Relaxed structures from a DFT study of an O vacancy near the interface of amorphous HfO2 on amorphous In3GaZn2O8

They can include metastable forms and reference structures, such as a clean host or a free molecule. Learned potentials proposed many of the starting structures, and made any amorphous part.

A periodic cell (Ga20Hf80In60O319Zn40, charge +2), relaxed in HSE06:
519
Lattice="11 11 0 -11 11 0 0 0 26.6804" pbc="T T T"
O 4.341 5.8 0.332
In 1.711 9.255 0.275
O 4.335 16.768 0.326
In 1.723 20.238 0.266
O -5.95 11.018 0.528
O 5.042 11.047 0.544
O -7.521 8.279 0.719
O 3.472 8.301 0.726
Ga 0.83 4.08 0.751
Ga 0.834 15.077 0.758
O -0.49 5.4 0.923
O -0.489 16.395 0.912
In -1.355 1.828 0.954
In -1.358 12.822 0.957
O 0.402 7.796 1.13
Zn -5.938 12.874 1.101
Zn 5.059 12.916 1.095
O 0.414 18.78 1.116
O -3.975 5.309 1.43
Zn -4.096 7.397 1.426
Zn 6.905 7.414 1.423
O -3.981 16.323 1.424
O -3.569 9.667 1.473
O 7.443 9.664 1.461
O -2.144 7.358 1.578
O -2.137 18.357 1.574
In -1.383 9.4 1.799
In -1.387 20.403 1.79
O 0.606 2.59 1.914
O 0.705 10.22 1.919
In -9.097 11.938 1.924
In 1.895 11.953 1.945
O 0.587 13.596 1.911
O 0.696 21.211 1.895
O 1.94 5.072 1.959
In -6.15 9.516 1.962
In 4.841 9.528 1.96
O 1.934 16.054 1.995
In 3.66 6.537 2.11
In 3.654 17.519 2.105
Zn 7.212 11.431 2.239
In -2.105 5.27 2.348
Zn -3.787 11.412 2.29
In -2.114 16.278 2.331
Ga 0.729 6.462 2.406
O -7.441 13.147 2.43
O 3.546 13.18 2.409
Zn -5.08 15.128 2.411
Ga 0.731 17.459 2.4
O -1.765 11.414 2.484
O 9.231 11.417 2.485
O -4.56 13.283 2.503
O 6.423 13.293 2.525
Zn 5.941 15.147 2.47
O -1.832 3.208 2.757
O -5.628 7.624 2.76
O 5.378 7.638 2.767
O -1.839 14.223 2.769
O -7.89 10.407 2.921
O 3.11 10.423 2.948
Zn 3.017 3.82 3.244
O 2.119 7.354 3.276
Zn 3.014 14.816 3.312
O 2.111 18.359 3.272
O 4.603 5.038 3.438
O 5.785 10.715 3.523
O 4.591 16.041 3.459
O -5.235 10.708 3.551
O -0.516 5.981 3.66
In 1.54 9.247 3.716
O -0.499 16.938 3.656
In 1.524 20.255 3.69
Zn -6.798 11.845 3.846
Zn 4.252 11.885 3.788
O -0.735 9.114 3.901
O -0.751 20.09 3.881
In -0.001 3.326 3.989
Zn -3.241 13.432 3.95
Zn 7.77 13.426 3.964
In -0.024 14.424 3.985
O -3.126 5.627 4.229
O -3.1 16.638 4.235
O 0.654 1.261 4.311
O 0.628 12.344 4.302
In -1.051 11.135 4.522
In 9.927 11.11 4.52
In 5.773 6.57 4.647
O 1.842 3.981 4.735
In -5.256 6.589 4.66
In -1.778 7.397 4.654
In -1.771 18.382 4.662
O 1.837 14.956 4.818
O -3.736 8.093 4.877
O 7.271 8.091 4.893
O -2.989 11.673 4.937
O 7.998 11.675 4.955
In -4.377 9.937 5.317
In 6.631 9.941 5.296
O 3.468 12.415 5.418
O -7.542 12.311 5.512
O -1.24 3.618 5.608
O 3.849 6.878 5.718
O -9.168 9.326 5.745
O -3.932 14.084 5.665
O 7.033 14.092 5.67
O -1.204 14.707 5.656
O 3.805 17.916 5.678
Ga -2.942 4.647 5.826
O 1.842 9.182 5.777
Ga -2.918 15.654 5.842
In 2.611 5.219 6.196
In 1.514 12.317 6.209
In 2.582 16.283 6.238
O -6.267 9.706 6.329
O 4.712 9.759 6.257
In -9.486 12.07 6.252
O -4.694 16.482 6.331
O -4.712 5.518 6.351
O -1.139 7.934 6.546
Ga -7.667 8.481 6.513
Ga 3.394 8.462 6.503
O 10.618 11 6.532
O -0.305 11.052 6.533
O -1.107 18.905 6.547
Ga 4.244 11.474 6.79
Zn -5.506 14.57 6.82
Ga -6.751 11.4 6.913
In -3.376 12.42 6.927
In 7.591 12.427 6.944
Zn 5.482 14.613 6.87
Zn 0.289 9.173 6.954
Zn 0.305 20.149 6.978
O -3.558 10.358 7.198
O 7.378 10.365 7.211
O -2.202 5.285 7.411
O 0.962 5.44 7.389
O -5.431 12.556 7.404
O 5.537 12.593 7.398
O 3.828 4.208 7.477
O 3.809 15.273 7.515
O -2.231 16.322 7.467
O 0.998 16.537 7.499
In -0.483 3.893 7.615
In -0.456 15.005 7.667
O 2.72 11.419 7.791
O 0.824 2.202 7.917
Ga -1.929 7.028 7.89
O -8.266 11.276 7.927
O 0.828 13.309 7.937
Ga -1.881 18.063 7.939
O -1.958 2.283 8.085
O -1.932 13.285 8.067
Zn -4.682 6.059 8.168
Zn -4.557 16.99 8.152
O 2.803 19.106 8.243
O 3.023 8.198 8.328
In 10.285 11.547 8.566
In -0.694 11.555 8.559
O -3.506 7.548 8.729
O 7.505 7.557 8.737
O -4.647 15.031 8.783
O 6.322 15.088 8.81
O 0.543 9.724 8.873
O 0.464 20.745 8.87
Zn 1.186 6.391 9.011
Zn 1.473 17.727 8.995
In -3.959 9.654 9.076
In 6.997 9.679 9.095
O -0.7 6.986 9.257
Zn -8.867 12.882 9.348
O -0.631 18.021 9.304
In 2.66 10.043 9.358
Zn -5.564 12.273 9.406
Zn 5.373 12.316 9.402
Zn 2.093 13.091 9.388
In 4.363 4.369 9.523
In -8.384 9.762 9.533
O -5.987 10.356 9.583
O 4.896 10.395 9.597
In 4.303 15.486 9.556
In -3.003 3.347 9.742
O -1.92 9.995 9.708
O 9.015 10.011 9.744
O -3.696 12.195 9.748
O 7.241 12.203 9.711
In -2.978 14.294 9.735
O -0.969 4.224 9.77
O 5.271 6.352 9.802
O -0.979 15.209 9.791
O -5.734 6.422 9.856
O -7 13.392 9.913
O 3.976 13.485 9.908
O 2.648 5.493 10.086
In 3.549 7.384 10.232
Ga -0.467 8.741 10.229
O 2.649 16.658 10.27
Ga -0.518 19.791 10.265
O -0.605 1.167 10.519
O -0.597 12.167 10.517
O 1.292 7.696 10.642
O 2.307 11.515 10.727
O 1.297 19.019 10.715
Ga -1.239 5.872 10.793
O -8.691 11.41 10.759
Ga -1.229 16.897 10.751
In 6.95 7.047 10.994
In -3.986 7.066 10.997
O 6.546 9.061 11.106
O -3.032 16.236 11.078
O 1.65 2.908 11.161
O -3.012 5.255 11.172
O -4.313 9.096 11.16
In 8.481 11.569 11.239
O 1.63 13.997 11.183
In 3.787 18.161 11.177
O -1.821 7.638 11.338
In -2.476 11.508 11.257
O -1.903 18.628 11.37
O 3.469 9.01 11.496
Ga -5.825 10.109 11.543
In -0.403 2.996 11.562
O -7.424 9.132 11.553
Ga 5.056 10.067 11.576
In -0.401 13.988 11.561
O -2.506 2.694 11.743
Zn -10.266 11.362 11.833
O -2.541 13.694 11.809
Zn 0.773 11.347 11.854
In -7.43 12.889 11.936
In 3.564 12.941 11.945
In 2.021 4.754 11.981
O -0.036 9.579 12.01
O -0.113 5.174 12.138
O -6.89 15.049 12.14
O 4.016 15.075 12.143
In 2.001 15.798 12.127
O -0.215 20.664 12.091
O 5.367 11.84 12.23
O -5.538 11.874 12.233
O -0.234 16.176 12.188
O -5.553 6.747 12.57
O 5.82 6.6 12.748
In 1.557 8.227 12.654
Zn -2.765 15.338 12.768
In 1.327 19.314 12.782
Zn -2.964 4.187 12.911
O 8.013 10.699 13.004
In -1.708 8.737 13.104
O -2.802 10.672 13.081
O -0.176 12.489 13.128
O 2.626 17.599 13.147
In -1.87 19.808 13.102
O -0.155 1.511 13.155
Ga 4.492 5.478 13.184
O 2.799 6.435 13.195
Ga 4.975 16.099 13.289
O 5.148 9.813 13.642
O -8.328 11.993 13.589
O 2.579 12.005 13.553
O -5.751 9.842 13.656
O -0.107 7.419 13.775
O 6.382 15.078 13.808
O -0.283 18.445 13.84
O 1.292 3.913 13.9
O 1.193 14.944 13.946
Zn -5.045 8.047 13.993
Zn 5.928 8.054 14.029
O -3.173 7.766 14.106
Hf -4.616 11.414 14.208
Hf 6.347 11.378 14.202
Zn -7.59 10.329 14.331
O -1.785 4.587 14.398
Hf 0.024 5.522 14.36
O 7.794 8.055 14.372
Zn 3.349 10.384 14.35
O -2.043 15.73 14.424
Hf -0.082 16.563 14.395
O 2.294 8.714 14.594
O -8.765 8.768 14.643
Zn -1.254 11.727 14.64
Hf 1.227 2.026 14.668
Zn 9.798 11.768 14.72
Hf 1.154 13.034 14.688
O 4.429 5.268 15.006
O -5.718 13.037 15.042
O 4.316 16.308 15.022
O 5.215 12.908 15.102
Hf 3.137 18.004 15.349
Hf 3.129 7.059 15.446
O -10.503 10.964 15.391
O 0.46 10.982 15.405
O -2.942 11.479 15.415
O 8.069 11.5 15.376
Zn -2.692 6.72 15.587
O -6.096 7.995 15.65
O -0.631 13.527 15.561
Zn -2.729 17.729 15.601
O -0.507 2.478 15.657
O 4.919 7.946 15.714
O 1.53 5.858 15.837
Hf 5.823 14.893 15.782
O 1.46 16.937 15.788
Hf -5.288 14.919 15.901
O -5.191 10.801 16.144
O -0.962 5.955 16.222
O 5.85 10.733 16.165
O -8.49 13.409 16.217
O 2.428 13.363 16.226
O -1.011 16.923 16.248
O -7.889 10.726 16.284
O 3.093 10.705 16.293
Hf -1.739 3.874 16.431
O -4.043 5.46 16.373
O -3.565 13.834 16.388
O 7.487 13.828 16.401
O -4.065 16.438 16.399
Hf -1.809 14.881 16.47
Hf -9.645 9.739 16.679
Hf 1.327 9.773 16.717
Hf -6.682 12.206 16.836
Hf 4.337 12.199 16.847
O -3.36 7.954 17.063
O 2.438 7.861 17.243
O 7.629 7.895 17.153
Hf -5.194 8.949 17.192
Hf 5.828 8.937 17.235
O 2.486 18.833 17.248
Hf 7.79 11.932 17.313
Hf -3.218 11.95 17.335
O 4.634 14.382 17.328
O -0.222 8.298 17.382
O -6.355 14.46 17.398
O -0.208 19.285 17.379
O 0.133 4.13 17.602
Hf 0.63 6.411 17.636
O 0.142 15.118 17.587
Hf 0.653 17.411 17.641
O -1.531 10.715 17.689
O 9.471 10.694 17.666
Hf 2.001 3.331 17.909
Hf 2.025 14.322 17.908
O -1.745 2.097 18.229
O -2.349 4.691 18.201
O -1.752 13.127 18.211
O -2.365 15.688 18.24
Hf -3.915 6.04 18.341
O -5.07 12.302 18.307
O 5.943 12.275 18.309
O -5.689 7.415 18.416
Hf -1.967 8.832 18.354
Hf -3.915 17.046 18.388
Hf -1.952 19.818 18.363
O 5.295 7.396 18.46
O -6.506 9.918 18.512
O 4.507 9.909 18.538
O 7.228 10.041 18.527
O -3.792 10.058 18.496
O -9.714 10.686 18.464
O 1.275 10.694 18.488
O -7.632 12.887 18.65
O 2.184 5.19 18.707
O 3.359 12.881 18.675
O 2.183 16.199 18.695
O 0.904 2.148 19.122
O 0.898 13.156 19.129
Hf -0.513 0.582 19.228
Hf -0.52 11.593 19.249
O -5.016 15.806 19.343
O 5.977 15.812 19.291
Hf -0.951 3.7 19.437
Hf -7.374 8.167 19.399
Hf 5.24 14.003 19.442
Hf -0.927 14.708 19.441
O -0.302 5.908 19.5
O -2.654 7.21 19.499
Hf 3.656 8.177 19.469
Hf -5.751 13.996 19.504
O -0.303 16.893 19.503
O -2.644 18.203 19.539
O 1.544 7.753 19.775
O 1.519 18.744 19.751
O -0.977 9.508 20.002
Hf -5.109 10.705 20.03
Hf 5.899 10.725 20.041
O -0.974 20.514 20.001
Hf -8.499 11.696 20.088
Hf 2.495 11.708 20.114
O -4.16 13.443 20.529
O 6.825 13.445 20.504
Hf 1.541 5.805 20.641
Hf 1.543 16.803 20.634
O 3.639 17.572 20.644
O -1.166 1.964 20.697
O -2.293 4.523 20.719
O 3.643 6.555 20.677
O -8.279 9.739 20.74
O -6.48 12.055 20.72
O 4.514 12.054 20.732
O -1.171 12.972 20.696
O -2.276 15.512 20.738
O 2.718 9.756 20.774
O -5.934 9.04 20.894
O 5.063 9.047 20.925
O 0.487 4.015 21.025
O -10.357 11.209 20.995
O 0.63 11.213 21.012
O 0.493 15.016 21.038
Hf -1.693 6.36 21.142
O 4.305 14.702 21.142
Hf 0.711 9.097 21.206
O -6.692 14.697 21.182
Hf -1.685 17.351 21.162
Hf 0.716 20.096 21.196
O -3.674 10.631 21.367
O 7.32 10.64 21.391
O -8.692 12.941 21.715
O 2.297 12.951 21.732
O 0.115 7 21.878
O 0.123 17.999 21.879
Hf -3.5 14.508 22.016
Hf 7.492 14.493 21.994
Hf 0.325 2.166 22.077
O -2.949 7.619 22.102
Hf 0.311 13.168 22.093
O -2.938 18.616 22.123
Hf 4.403 16.507 22.225
Hf 4.394 5.506 22.27
O -4.581 5.215 22.386
O -4.587 16.223 22.403
O 2.254 5.645 22.543
O 2.271 16.657 22.528
Hf -7.089 9.148 22.603
Hf 3.897 9.17 22.633
Hf -2.785 9.533 22.668
Hf 8.218 9.534 22.676
Hf -6.843 13.156 22.675
Hf 4.157 13.171 22.662
O 1.965 8.579 22.837
O -0.77 9.411 22.802
O 1.973 19.579 22.821
O -0.766 20.417 22.798
O -2.132 5.37 23.072
O -6.78 11.043 23.12
O 4.208 11.066 23.137
O -2.142 16.358 23.084
O -2.107 2.626 23.279
O -6.192 7.381 23.262
O 4.789 7.395 23.286
O -4.798 13.37 23.265
O 6.199 13.37 23.256
O -2.089 13.623 23.28
O 4.042 15.066 23.628
O 0.601 0.692 23.716
O 4.035 4.052 23.66
O 0.597 11.694 23.727
O 0.427 3.261 23.814
Hf -3.726 6.592 23.802
Hf 1.35 6.878 23.832
O 0.434 14.267 23.823
Hf -3.724 17.593 23.814
Hf 1.361 17.88 23.824
O -2.376 10.919 24.248
O -3.712 8.652 24.266
O 7.288 8.653 24.273
O 8.623 10.921 24.259
Hf -1.281 4.226 24.552
O -7.789 12.821 24.566
O 3.216 12.855 24.576
Hf -1.274 15.222 24.563
Hf -0.482 10.258 24.695
Hf -3.454 12.704 24.677
Hf 7.536 12.715 24.679
Hf -0.475 21.261 24.69
O -7.24 9.204 24.844
O -0.059 5.92 24.915
O 3.753 9.231 24.859
O -4.857 11.203 24.945
O -0.06 16.926 24.902
O -5.234 5.815 25.002
O 5.757 5.822 25.005
O 2.814 6.323 25.049
O 6.143 11.205 24.951
O 2.82 17.315 25.04
O 0.594 8.517 25.25
O 0.602 19.518 25.239
Hf 1.173 1.915 25.255
Hf -6.865 11.117 25.268
Hf 4.135 11.147 25.283
Hf 1.173 12.912 25.268
O -2.956 3.516 25.487
O -2.573 6.253 25.48
O -2.965 14.515 25.479
O -2.574 17.25 25.49
Hf 3.849 4.359 25.625
Hf -6.5 7.395 25.596
Hf 4.493 7.414 25.596
Hf 3.849 15.339 25.597
Hf -3.698 9.898 26.08
Hf 7.311 9.899 26.071
O -0.144 0.586 26.191
O -0.401 3.134 26.208
O -1.696 9.159 26.221
O -0.145 11.574 26.2
O -0.407 14.125 26.208
O -1.686 20.156 26.214
O 2.166 3.517 26.282
Zn -4.241 4.691 26.308
O 2.16 14.529 26.282
Zn -4.236 15.697 26.302
Hf -0.968 7.12 26.369
O -5.738 14.214 26.433
O 5.279 14.186 26.37
Hf -0.96 18.12 26.36
O -8.616 11.29 26.507
O 2.38 11.31 26.514
O -4.949 8.308 26.559
O 6.045 8.323 26.559
O -3.042 11.969 26.631
O 7.954 11.973 26.643
